Relaxed structures from a DFT study of SiMe3(OEt) adsorbed on Co(0001), with a full layer of H in fcc hollows

They can include metastable forms and reference structures, such as a clean host or a free molecule. Learned potentials proposed many of the starting structures, and made any amorphous part.

A slab (C5Co64H30OSi, net moment 115.7 μB), relaxed in r2SCAN+rVV10 with the first 32 atoms held:
101
Lattice="9.8533 0 0 -4.9267 8.5332 0 0 0 31" pbc="T T F"
Co 0 1.422 5
Co 2.463 1.422 5
Co 4.927 1.422 5
Co 7.39 1.422 5
Co -1.232 3.555 5
Co 1.232 3.555 5
Co 3.695 3.555 5
Co 6.158 3.555 5
Co -2.463 5.689 5
Co 0 5.689 5
Co 2.463 5.689 5
Co 4.927 5.689 5
Co -3.695 7.822 5
Co -1.232 7.822 5
Co 1.232 7.822 5
Co 3.695 7.822 5
Co 1.232 0.711 7.001
Co 3.695 0.711 7.001
Co 6.158 0.711 7.001
Co 8.622 0.711 7.001
Co 0 2.844 7.001
Co 2.463 2.844 7.001
Co 4.927 2.844 7.001
Co 7.39 2.844 7.001
Co -1.232 4.978 7.001
Co 1.232 4.978 7.001
Co 3.695 4.978 7.001
Co 6.158 4.978 7.001
Co -2.463 7.111 7.001
Co 0 7.111 7.001
Co 2.463 7.111 7.001
Co 4.927 7.111 7.001
Co -0.024 1.436 9.055
Co 2.439 1.436 9.055
Co 4.902 1.436 9.053
Co 7.365 1.437 9.053
Co -1.256 3.57 9.053
Co 1.207 3.57 9.053
Co 3.67 3.57 9.053
Co 6.134 3.57 9.052
Co -2.488 5.704 9.053
Co -0.025 5.704 9.053
Co 2.439 5.704 9.053
Co 4.902 5.704 9.053
Co -3.719 7.837 9.054
Co -1.256 7.838 9.054
Co 1.207 7.835 9.053
Co 3.67 7.837 9.053
Co 1.206 0.724 11.04
Co 3.672 0.73 11.041
Co 6.133 0.722 11.031
Co 8.601 0.728 11.037
Co -0.023 2.855 11.035
Co 2.441 2.855 11.039
Co 4.9 2.854 11.03
Co 7.37 2.86 11.037
Co -1.259 4.994 11.037
Co 1.209 4.992 11.029
Co 3.669 4.995 11.034
Co 6.138 4.99 11.028
Co -2.482 7.126 11.034
Co -0.026 7.125 11.038
Co 2.443 7.124 11.034
Co 4.899 7.129 11.035
H 6.14 2.143 11.947
H -0.025 4.277 11.948
H 4.909 4.271 11.936
H 6.134 6.42 11.943
H 2.443 0.013 11.963
H 4.907 0.012 11.966
H 7.369 0.015 11.953
H 9.832 0.01 11.969
H 1.212 2.147 11.966
H 8.6 2.146 11.969
H 3.676 2.151 11.973
H 2.438 4.272 11.951
H 7.372 4.276 11.964
H -1.251 6.409 11.972
H 1.214 6.417 11.954
H 3.679 6.417 11.964
H 5.886 5.24 13.864
H 0.99 5.133 13.985
H 5.798 2.756 14.235
H 2.768 7.565 14.184
O 4.033 4.688 14.542
C 5.434 4.805 14.763
C 6.036 3.447 15.046
H 1.251 3.716 15.004
C 1.261 4.809 14.992
H 7.124 3.518 15.129
C 3.025 7.314 15.216
H 4.03 7.699 15.408
Si 2.925 5.47 15.494
H 5.647 5.497 15.589
H 0.482 5.163 15.672
H 2.335 7.854 15.871
H 5.64 3.032 15.975
C 3.26 5.082 17.292
H 3.193 4.007 17.479
H 4.251 5.415 17.611
H 2.53 5.577 17.937

A slab (C5Co64H30OSi, net moment 115.7 μB), relaxed in r2SCAN+rVV10 with the first 32 atoms held:
101
Lattice="9.8533 0 0 -4.9267 8.5332 0 0 0 31" pbc="T T F"
Co 0 1.422 5
Co 2.463 1.422 5
Co 4.927 1.422 5
Co 7.39 1.422 5
Co -1.232 3.555 5
Co 1.232 3.555 5
Co 3.695 3.555 5
Co 6.158 3.555 5
Co -2.463 5.689 5
Co 0 5.689 5
Co 2.463 5.689 5
Co 4.927 5.689 5
Co -3.695 7.822 5
Co -1.232 7.822 5
Co 1.232 7.822 5
Co 3.695 7.822 5
Co 1.232 0.711 7.001
Co 3.695 0.711 7.001
Co 6.158 0.711 7.001
Co 8.622 0.711 7.001
Co 0 2.844 7.001
Co 2.463 2.844 7.001
Co 4.927 2.844 7.001
Co 7.39 2.844 7.001
Co -1.232 4.978 7.001
Co 1.232 4.978 7.001
Co 3.695 4.978 7.001
Co 6.158 4.978 7.001
Co -2.463 7.111 7.001
Co 0 7.111 7.001
Co 2.463 7.111 7.001
Co 4.927 7.111 7.001
Co -0.022 1.436 9.054
Co 2.441 1.436 9.054
Co 4.904 1.436 9.052
Co 7.368 1.435 9.053
Co -1.253 3.57 9.055
Co 1.209 3.569 9.054
Co 3.673 3.569 9.053
Co 6.137 3.568 9.052
Co -2.485 5.703 9.053
Co -0.023 5.703 9.055
Co 2.441 5.702 9.054
Co 4.905 5.702 9.053
Co -3.716 7.836 9.053
Co -1.253 7.836 9.054
Co 1.208 7.836 9.054
Co 3.672 7.836 9.052
Co 1.212 0.723 11.037
Co 3.672 0.722 11.037
Co 6.134 0.724 11.03
Co 8.602 0.727 11.036
Co -0.023 2.858 11.039
Co 2.442 2.858 11.031
Co 4.906 2.86 11.032
Co 7.372 2.857 11.035
Co -1.254 4.99 11.039
Co 1.208 4.993 11.039
Co 3.675 4.989 11.034
Co 6.138 4.986 11.033
Co -2.481 7.128 11.033
Co -0.017 7.123 11.04
Co 2.437 7.124 11.032
Co 4.905 7.127 11.028
H 7.37 0.014 11.948
H 3.672 6.418 11.941
H 6.146 6.403 11.942
H 2.443 0.013 11.97
H 4.909 0.012 11.964
H 9.835 0.015 11.961
H 1.212 2.143 11.957
H 3.685 2.145 11.952
H 6.141 2.143 11.952
H 8.603 2.143 11.969
H -0.017 4.278 11.968
H 2.438 4.279 11.953
H 4.915 4.278 11.961
H 7.37 4.278 11.965
H -1.25 6.412 11.962
H 1.218 6.41 11.972
H 5.092 6.875 13.867
H 2.679 2.663 14.008
H 5.677 3.075 14.16
H 2.876 8.003 14.235
O 3.719 5.532 14.585
C 4.499 6.706 14.774
C 2.553 3.019 15.032
C 3.603 7.895 15.041
H 9.119 0.281 15.1
H 1.58 3.512 15.096
C 5.597 3.418 15.195
H 6.406 4.133 15.367
Si 3.923 4.178 15.518
H 5.215 6.575 15.598
H 2.534 2.143 15.686
H 5.776 2.557 15.845
H 3.058 7.767 15.979
C 3.78 4.636 17.325
H 2.803 5.074 17.541
H 4.544 5.355 17.631
H 3.896 3.752 17.957

A slab (C5Co64H30OSi, net moment 115.7 μB), relaxed in r2SCAN+rVV10 with the first 32 atoms held:
101
Lattice="9.8533 0 0 -4.9267 8.5332 0 0 0 31" pbc="T T F"
Co 0 1.422 5
Co 2.463 1.422 5
Co 4.927 1.422 5
Co 7.39 1.422 5
Co -1.232 3.555 5
Co 1.232 3.555 5
Co 3.695 3.555 5
Co 6.158 3.555 5
Co -2.463 5.689 5
Co 0 5.689 5
Co 2.463 5.689 5
Co 4.927 5.689 5
Co -3.695 7.822 5
Co -1.232 7.822 5
Co 1.232 7.822 5
Co 3.695 7.822 5
Co 1.232 0.711 7.001
Co 3.695 0.711 7.001
Co 6.158 0.711 7.001
Co 8.622 0.711 7.001
Co 0 2.844 7.001
Co 2.463 2.844 7.001
Co 4.927 2.844 7.001
Co 7.39 2.844 7.001
Co -1.232 4.978 7.001
Co 1.232 4.978 7.001
Co 3.695 4.978 7.001
Co 6.158 4.978 7.001
Co -2.463 7.111 7.001
Co 0 7.111 7.001
Co 2.463 7.111 7.001
Co 4.927 7.111 7.001
Co -0.027 1.436 9.055
Co 2.437 1.437 9.053
Co 4.902 1.437 9.054
Co 7.365 1.438 9.055
Co -1.259 3.57 9.053
Co 1.205 3.57 9.051
Co 3.669 3.571 9.053
Co 6.132 3.57 9.055
Co -2.491 5.703 9.053
Co -0.027 5.703 9.051
Co 2.438 5.704 9.054
Co 4.901 5.704 9.054
Co -3.722 7.837 9.053
Co -1.258 7.836 9.051
Co 1.206 7.837 9.054
Co 3.668 7.837 9.055
Co 1.202 0.726 11.036
Co 3.671 0.729 11.028
Co 6.139 0.728 11.033
Co 8.599 0.725 11.041
Co -0.025 2.854 11.029
Co 2.439 2.856 11.036
Co 4.9 2.855 11.039
Co 7.365 2.861 11.042
Co -1.265 4.995 11.032
Co 1.209 4.997 11.029
Co 3.67 4.994 11.034
Co 6.135 4.988 11.035
Co -2.486 7.124 11.03
Co -0.024 7.118 11.035
Co 2.437 7.123 11.041
Co 4.898 7.127 11.039
H 2.441 0.011 11.942
H 4.911 0.006 11.941
H -0.025 4.284 11.932
H 6.132 6.411 11.95
H 7.368 0.012 11.965
H 9.831 0.01 11.97
H 3.67 2.146 11.967
H 6.135 2.145 11.967
H 8.6 2.146 11.965
H 1.212 2.151 11.957
H 2.436 4.277 11.953
H 4.905 4.278 11.957
H 7.371 4.28 11.973
H -1.251 6.414 11.964
H 1.208 6.411 11.972
H 3.674 6.412 11.968
H 3.85 0.405 13.929
H 0.486 3.788 14.048
H 3.51 4 14.148
H -2.875 7.181 14.117
O 2.122 1.214 14.69
C 3.215 0.312 14.819
H -1.393 6.719 14.97
C -2.223 7.429 14.958
H -0.397 2.721 15.143
C 0.438 3.423 15.076
C 3.499 3.708 15.201
H 4.447 3.204 15.413
Si 2.034 2.611 15.576
H 3.841 0.574 15.684
H 0.215 4.276 15.722
H 3.474 4.623 15.8
H -2.799 7.315 15.878
C 2.013 2.194 17.398
H 1.155 1.564 17.643
H 2.916 1.664 17.71
H 1.945 3.101 18.004

The free adsorbate (C5H14OSi), relaxed in r2SCAN+rVV10:
21
C5H14OSi
Si -0.67 -0.517 0.015
C -2.177 0.564 -0.216
H -3.006 0.219 0.407
H -1.978 1.603 0.057
H -2.512 0.552 -1.255
C -0.135 -0.451 1.805
H 0.138 0.562 2.109
H 0.728 -1.097 1.982
H -0.94 -0.782 2.467
C -1.017 -2.264 -0.515
H -1.312 -2.3 -1.566
H -0.132 -2.891 -0.396
H -1.824 -2.704 0.074
C 2.588 1.16 -0.381
C 1.152 1.282 -0.845
O 0.555 -0.002 -0.967
H 2.635 0.706 0.61
H 3.154 0.534 -1.071
H 3.062 2.143 -0.335
H 0.584 1.916 -0.15
H 1.108 1.766 -1.826

A slab (C5Co64H30OSi, net moment 98.7 μB), relaxed in rev-vdW-DF2 with the first 32 atoms held:
101
Lattice="9.8918 0 0 -4.9459 8.5665 0 0 0 31.1209" pbc="T T F"
Co 0 1.428 5.019
Co 2.473 1.428 5.019
Co 4.946 1.428 5.019
Co 7.419 1.428 5.019
Co -1.237 3.569 5.019
Co 1.237 3.569 5.019
Co 3.709 3.569 5.019
Co 6.182 3.569 5.019
Co -2.473 5.711 5.019
Co 0 5.711 5.019
Co 2.473 5.711 5.019
Co 4.946 5.711 5.019
Co -3.709 7.853 5.019
Co -1.237 7.853 5.019
Co 1.237 7.853 5.019
Co 3.709 7.853 5.019
Co 1.237 0.714 7.028
Co 3.709 0.714 7.028
Co 6.182 0.714 7.028
Co 8.656 0.714 7.028
Co 0 2.855 7.028
Co 2.473 2.855 7.028
Co 4.946 2.855 7.028
Co 7.419 2.855 7.028
Co -1.237 4.997 7.028
Co 1.237 4.997 7.028
Co 3.709 4.997 7.028
Co 6.182 4.997 7.028
Co -2.473 7.139 7.028
Co 0 7.139 7.028
Co 2.473 7.139 7.028
Co 4.946 7.139 7.028
Co -0.001 1.428 9.048
Co 2.471 1.428 9.048
Co 4.945 1.428 9.047
Co 7.417 1.428 9.048
Co -1.238 3.57 9.048
Co 1.235 3.571 9.047
Co 3.708 3.57 9.047
Co 6.181 3.57 9.047
Co -2.474 5.711 9.049
Co -0.002 5.711 9.049
Co 2.471 5.711 9.048
Co 4.945 5.711 9.047
Co -3.711 7.853 9.048
Co -1.237 7.852 9.047
Co 1.235 7.853 9.048
Co 3.707 7.853 9.047
Co 1.235 0.712 11.029
Co 3.706 0.712 11.026
Co 6.18 0.715 11.03
Co 8.653 0.714 11.028
Co -0.003 2.857 11.027
Co 2.469 2.857 11.027
Co 4.945 2.857 11.029
Co 7.415 2.857 11.03
Co -1.239 4.998 11.033
Co 1.234 4.998 11.031
Co 3.708 4.997 11.028
Co 6.18 4.997 11.03
Co -2.474 7.141 11.029
Co -0.003 7.139 11.031
Co 2.47 7.14 11.03
Co 4.944 7.139 11.025
H 9.884 0 11.948
H -1.24 2.146 11.946
H 1.226 2.144 11.944
H 3.704 2.142 11.941
H -3.712 6.428 11.946
H 3.702 6.425 11.946
H 2.471 0.002 11.956
H 4.94 0.002 11.952
H 7.414 0.002 11.954
H 6.176 2.143 11.954
H -0.004 4.283 11.955
H 2.469 4.288 11.951
H 4.939 4.286 11.956
H 7.413 4.286 11.956
H -1.243 6.428 11.956
H 1.232 6.427 11.954
H 2.297 2.626 13.932
H 4.87 6.928 14.023
H 8.588 1.156 14.161
H 4.398 1.254 14.253
O 1.823 0.746 14.635
C 2.458 2.009 14.836
C 3.945 1.819 15.081
C 5.205 7.005 15.068
C 8.902 1.259 15.212
H 4.452 2.795 15.152
H 6.13 6.417 15.169
H -0.807 2.329 15.401
Si 0.535 0.22 15.56
H 1.999 2.558 15.681
H 4.433 6.541 15.702
H 8.056 0.95 15.846
H 4.12 1.262 16.013
C 0.975 0.338 17.384
H -3.085 8.294 17.616
H 1.186 1.372 17.696
H -4.803 8.539 18.006

A slab (C5Co64H30OSi, net moment 100.5 μB), relaxed in vdW-DF2 with the first 32 atoms held:
101
Lattice="10.2031 0 0 -5.1016 8.8362 0 0 0 32.1005" pbc="T T F"
Co 0 1.472 5.178
Co 2.55 1.472 5.178
Co 5.102 1.472 5.178
Co 7.652 1.472 5.178
Co -1.276 3.681 5.178
Co 1.276 3.681 5.178
Co 3.826 3.681 5.178
Co 6.377 3.681 5.178
Co -2.55 5.891 5.178
Co 0 5.891 5.178
Co 2.55 5.891 5.178
Co 5.102 5.891 5.178
Co -3.826 8.1 5.178
Co -1.276 8.1 5.178
Co 1.276 8.1 5.178
Co 3.826 8.1 5.178
Co 1.276 0.736 7.25
Co 3.826 0.736 7.25
Co 6.377 0.736 7.25
Co 8.928 0.736 7.25
Co 0 2.945 7.25
Co 2.55 2.945 7.25
Co 5.102 2.945 7.25
Co 7.652 2.945 7.25
Co -1.276 5.155 7.25
Co 1.276 5.155 7.25
Co 3.826 5.155 7.25
Co 6.377 5.155 7.25
Co -2.55 7.363 7.25
Co 0 7.363 7.25
Co 2.55 7.363 7.25
Co 5.102 7.363 7.25
Co -0.003 1.474 9.332
Co 2.548 1.474 9.331
Co 5.099 1.474 9.332
Co 7.649 1.475 9.332
Co -1.279 3.684 9.333
Co 1.272 3.684 9.331
Co 3.824 3.683 9.331
Co 6.374 3.684 9.333
Co -2.554 5.892 9.334
Co -0.003 5.892 9.334
Co 2.548 5.892 9.333
Co 5.099 5.891 9.332
Co -3.828 8.101 9.332
Co -1.278 8.1 9.333
Co 1.272 8.101 9.334
Co 3.822 8.101 9.332
Co 1.273 0.737 11.378
Co 3.821 0.736 11.375
Co 6.373 0.739 11.381
Co 8.922 0.738 11.375
Co -0.005 2.949 11.376
Co 2.545 2.949 11.373
Co 5.099 2.95 11.378
Co 7.646 2.949 11.38
Co -1.28 5.157 11.383
Co 1.27 5.157 11.381
Co 3.822 5.155 11.379
Co 6.372 5.156 11.381
Co -2.554 7.367 11.38
Co -0.005 7.366 11.382
Co 2.545 7.367 11.38
Co 5.097 7.365 11.373
H 2.545 0.004 12.271
H 5.093 0.006 12.272
H 7.645 0.005 12.274
H 10.192 0.004 12.262
H 1.264 2.216 12.261
H 3.817 2.213 12.257
H 6.367 2.213 12.274
H 8.921 2.214 12.265
H -0.008 4.421 12.275
H 2.544 4.423 12.27
H 5.092 4.423 12.276
H 7.644 4.423 12.275
H -1.284 6.633 12.275
H 1.268 6.632 12.274
H 3.816 6.63 12.266
H 6.37 6.633 12.266
H 2.336 2.716 14.415
H 5.027 7.297 14.449
H 8.926 1.311 14.588
H 4.431 1.314 14.659
O 1.847 0.829 15.114
C 2.52 2.103 15.304
C 4.02 1.878 15.499
C 5.331 7.364 15.496
C 9.213 1.388 15.64
H 4.543 2.838 15.559
H 6.237 6.764 15.62
H -0.798 2.444 15.854
Si 0.524 0.315 16.013
H 4.539 6.911 16.101
H 8.353 1.081 16.244
H 2.101 2.639 16.164
H 4.211 1.317 16.416
C 0.925 0.411 17.861
H -3.305 8.634 18.106
H 1.135 1.435 18.184
H 0.083 0.048 18.459
